Relaxed surfaces of Y2RhNiSi2 (Pmc21)

Miller indices refer to the conventional cell with roughly a = 4.2 Å, b = 7.3 Å, c = 6.9 Å. A slab's termination, or an adsorbate's site, needn't be the most stable one. Unless it was free, the lattice is the bulk crystal's, which may come from another functional.

A (011) slab (6 Ni, 6 Rh, 12 Si and 12 Y atoms), relaxed in r2SCAN with the first 12 atoms held:
36
Lattice="4.2006 0 0 0 10.018 0 0 0 28.3993" pbc="T T F"
Y 2.1 5.009 12.652
Y 0 0.074 12.752
Rh 0 2.984 12.815
Si 2.1 8.066 12.782
Si 2.1 2.065 13.725
Rh 0 7.111 13.653
Si 0 4.786 14.744
Ni 2.1 9.763 14.683
Ni 2.1 3.877 15.517
Si 0 8.945 15.552
Y 0 1.931 15.747
Y 2.1 6.844 15.668
Y 2.1 0.322 7.69
Y 0 5.353 7.715
Si 2.1 3.311 7.907
Rh 0 8.36 8.396
Rh 0 2.389 8.492
Si 2.1 7.318 8.602
Ni 2.1 5.095 9.617
Si 0 0.247 9.807
Ni 2.1 9.124 10.272
Si 0 4.174 10.455
Y 2.1 2.127 10.717
Y 0 7.138 10.789
Y 2.1 9.812 17.571
Y 0 4.818 17.676
Si 2.1 2.794 17.822
Rh 0 7.779 17.965
Rh 0 1.83 18.698
Si 2.1 6.661 18.692
Ni 2.1 4.461 19.726
Si 0 9.567 19.748
Ni 2.1 8.541 19.951
Si 0 3.7 20.419
Y 2.1 1.564 20.658
Y 0 6.655 20.707
